Relaxed crystal structures

Ca3Mn2W2O12 (P1), relaxed in r2SCAN+U:
{"group": "P1", "cell": {"a": 5.436, "b": 5.552, "c": 7.507, "alpha": 89.34, "beta": 89.68, "gamma": 85.73}, "sites": [["Ca", "1a", 0, 0, 0], ["Ca", "1a", 0.0018, 0.0974, 0.4964], ["Ca", "1a", 0.5217, 0.4954, 0.0015], ["Mn", "1a", 0.0091, 0.5462, 0.2476], ["Mn", "1a", 0.5012, 0.0355, 0.7529], ["W", "1a", 0.0083, 0.549, 0.7375], ["W", "1a", 0.5019, 0.0348, 0.2619], ["O", "1a", 0.0946, 0.5654, 0.0016], ["O", "1a", 0.1717, 0.836, 0.7177], ["O", "1a", 0.2196, 0.8625, 0.2813], ["O", "1a", 0.2858, 0.3212, 0.2893], ["O", "1a", 0.2848, 0.3298, 0.7121], ["O", "1a", 0.4244, 0.0702, 0.9995], ["O", "1a", 0.5845, 0.0178, 0.5021], ["O", "1a", 0.7163, 0.7608, 0.8071], ["O", "1a", 0.7171, 0.76, 0.1983], ["O", "1a", 0.7722, 0.2332, 0.211], ["O", "1a", 0.8126, 0.2851, 0.798], ["O", "1a", 0.9314, 0.5361, 0.4991]]}

BaSrMn2O6 (Fm-3m), relaxed in r2SCAN+U:
{"group": "Fm-3m", "cell": {"a": 7.71}, "sites": [["Ba", "4a", 0, 0, 0], ["Sr", "4b", 0.5, 0.5, 0.5], ["Mn", "8c", 0.25, 0.25, 0.25], ["O", "24d", 0, 0.25, 0.25]]}

BaSr3Mn4O12 (Im-3m), relaxed in r2SCAN+U:
{"group": "Im-3m", "cell": {"a": 7.652}, "sites": [["Ba", "2a", 0, 0, 0], ["Sr", "6b", 0, 0.5, 0.5], ["Mn", "8c", 0.25, 0.25, 0.25], ["O", "24h", 0, 0.2532, 0.2532]]}

BaSr3Mn4O12 (R-3m), relaxed in r2SCAN+U:
{"group": "R-3m", "cell": {"a": 5.413, "c": 26.489}, "sites": [["Ba", "3a", 0, 0, 0], ["Sr", "3b", 0, 0, 0.5], ["Sr", "6c", 0, 0, 0.2494], ["Mn", "6c", 0, 0, 0.1254], ["Mn", "6c", 0, 0, 0.3755], ["O", "9e", 0.5, 0, 0], ["O", "9d", 0.5, 0, 0.5], ["O", "18h", 0.4979, 0.5021, 0.2485]]}

BaSr3Mn4O12 (R-3m), relaxed in r2SCAN:
{"group": "R-3m", "cell": {"a": 5.403, "c": 26.439}, "sites": [["Ba", "3a", 0, 0, 0], ["Sr", "3b", 0, 0, 0.5], ["Sr", "6c", 0, 0, 0.2494], ["Mn", "6c", 0, 0, 0.1255], ["Mn", "6c", 0, 0, 0.3755], ["O", "9e", 0.5, 0, 0], ["O", "9d", 0.5, 0, 0.5], ["O", "18h", 0.4979, 0.5021, 0.2486]]}

KLaMn2O6 (Fm-3m), relaxed in r2SCAN+U:
{"group": "Fm-3m", "cell": {"a": 7.586}, "sites": [["K", "4a", 0, 0, 0], ["La", "4b", 0.5, 0.5, 0.5], ["Mn", "8c", 0.25, 0.25, 0.25], ["O", "24d", 0, 0.25, 0.25]]}

BaSr3Mn4O12 (P-3m1), relaxed in r2SCAN+U:
{"group": "P-3m1", "cell": {"a": 5.509, "c": 9.093}, "sites": [["Ba", "1a", 0, 0, 0], ["Sr", "1b", 0, 0, 0.5], ["Sr", "2d", "1/3", "2/3", 0.2513], ["Mn", "2d", "1/3", "2/3", 0.6119], ["Mn", "2d", "1/3", "2/3", 0.8866], ["O", "3e", 0.5, 0, 0], ["O", "3f", 0.5, 0, 0.5], ["O", "6i", 0.8166, 0.1834, 0.2517]]}
